Relaxed point defects in Ti2O3 (Pnma)

Each is one defect in a periodic cell, named by the atoms that it adds and removes. Nearby atoms may have rearranged, and its site needn't be the most stable one. Unless it was free, the lattice is the bulk crystal's, which may come from another functional.

One O vacancy (O47Ti32), relaxed in r2SCAN+U:
79
Lattice="7.8417 -5.7561 0 0.0042 5.7618 8.1731 -15.6834 11.5122 16.3462" pbc="T T T"
Ti 0.198 0.734 1.511
Ti 4.112 -2.147 2.58
O 2.957 -0.716 3.675
Ti -1.509 2.159 3.941
Ti 1.504 0.723 4.255
O 4.872 -2.162 4.515
O 7.4 -2.158 5.099
O -0.445 0.722 5.114
Ti 3.732 -0.727 5.597
O 1.649 -0.697 5.691
O 1.648 2.142 5.699
O 5.562 -0.708 6.633
O -2.268 2.171 6.629
Ti -0.203 2.168 6.681
O -4.351 3.585 7.147
O 3.432 0.72 7.152
O 0.952 3.605 7.735
Ti 5.431 0.725 8.044
Ti -2.406 3.601 8.04
Ti 2.422 2.19 8.275
Ti -5.435 5.002 8.283
O -0.92 2.143 8.593
O -0.948 5.043 8.606
O 4.368 2.16 9.2
O -3.474 5.044 9.203
O -5.623 6.475 9.615
Ti 0.207 3.615 9.683
O 2.283 3.611 9.716
Ti -7.646 6.482 9.657
O -1.644 3.595 10.709
Ti -3.728 6.49 10.745
O -1.644 6.479 10.713
Ti -3.73 3.609 10.754
O 0.447 5.048 11.249
O -7.392 7.914 11.234
O -4.877 5.049 11.813
O -4.876 7.913 11.812
Ti -1.504 5.042 12.122
Ti -9.35 7.914 12.112
Ti 1.505 3.603 12.406
Ti -6.338 6.478 12.403
O -2.97 3.598 12.69
O -2.968 6.48 12.69
O -8.289 6.473 13.281
O -8.279 9.353 13.276
O -6.194 5.04 13.806
Ti -4.111 5.035 13.761
O -6.192 7.916 13.804
Ti -4.113 7.907 13.759
O -2.263 5.046 14.801
O -10.122 7.911 14.805
Ti -8.037 7.9 14.841
Ti -0.178 5.03 14.852
O -4.359 6.48 15.321
O -12.195 9.37 15.317
O -6.888 6.472 15.915
O -6.883 9.338 15.899
Ti -2.406 6.483 16.205
Ti -10.251 9.36 16.209
Ti -5.427 7.91 16.488
Ti -13.269 10.799 16.49
O -8.79 7.918 16.779
O -8.762 10.831 16.765
O -3.464 7.922 17.371
O -11.311 10.8 17.373
Ti -7.632 9.374 17.848
O -5.556 9.341 17.889
O -13.403 12.232 17.896
O -9.487 9.358 18.879
Ti -11.569 12.247 18.935
O -9.494 12.236 18.89
O -7.389 10.798 19.409
O -15.238 13.672 19.42
O -12.726 13.677 20.024
Ti -9.35 10.795 20.283
Ti -6.337 9.355 20.582
O -10.813 12.233 20.869
Ti -11.951 13.667 21.944
Ti -8.035 10.791 23.014

One Ti vacancy (O48Ti31), relaxed in r2SCAN+U:
79
Lattice="7.8417 -5.7561 0 0.0042 5.7618 8.1731 -15.6834 11.5122 16.3462" pbc="T T T"
Ti 0.254 0.778 1.572
Ti 4.164 -2.2 2.598
O 3.062 -0.884 3.615
Ti -1.449 2.146 3.939
O 4.93 -2.198 4.529
O -0.521 0.717 5.142
O -0.404 3.582 5.089
Ti 3.728 -0.77 5.577
O 1.742 -0.819 5.662
O 1.742 2.253 5.69
O 5.599 -0.732 6.621
Ti -0.141 2.119 6.599
O -2.263 2.157 6.648
O 3.505 0.722 7.116
O -4.321 3.585 7.146
O 0.978 0.711 7.706
O 0.969 3.614 7.745
Ti 5.458 0.723 8.006
Ti -2.384 3.594 8.042
Ti 2.41 2.164 8.272
Ti -5.418 5.047 8.271
O -0.921 2.136 8.593
O -0.897 5.047 8.609
O 4.378 2.155 9.198
O -3.452 5.062 9.177
Ti 0.194 3.543 9.664
O 2.291 3.584 9.691
Ti -7.621 6.474 9.657
O -5.553 6.486 9.693
O -1.678 3.568 10.681
Ti -3.695 6.485 10.741
O -1.603 6.49 10.709
Ti -3.697 3.658 10.755
O 0.429 4.926 11.141
O 0.44 2.156 11.216
O -4.852 5.063 11.804
O -4.843 7.94 11.797
Ti -1.422 5.063 12.105
Ti -9.315 7.917 12.141
Ti 1.545 3.758 12.385
Ti -6.309 6.484 12.385
O -2.907 3.65 12.686
O -2.962 6.493 12.672
O -0.397 3.627 13.262
O -8.273 6.469 13.268
O -6.18 5.039 13.77
Ti -4.086 5.046 13.752
O -6.173 7.947 13.753
Ti -4.089 7.9 13.756
O -2.252 5.05 14.832
Ti -0.144 5.07 14.782
O -10.081 7.93 14.789
Ti -7.994 7.904 14.832
O -4.346 6.481 15.33
O -12.166 9.374 15.335
O -6.862 6.48 15.923
O -6.864 9.346 15.913
Ti -2.392 6.484 16.237
Ti -10.227 9.36 16.218
Ti -5.398 7.921 16.501
Ti -13.228 10.788 16.473
O -8.751 7.928 16.791
O -8.746 10.799 16.783
O -3.477 7.923 17.399
O -11.321 10.782 17.413
Ti -7.599 9.38 17.819
O -5.547 9.393 17.877
O -13.402 12.207 17.9
O -9.519 9.374 18.849
O -9.525 12.241 18.901
Ti -11.672 12.22 18.983
O -7.437 8.03 19.292
O -7.408 10.792 19.357
O -12.597 13.808 19.971
Ti -9.333 10.791 20.274
Ti -6.284 9.235 20.593
O -10.869 12.219 20.889
Ti -11.961 13.732 21.917
Ti -8 10.784 23.007
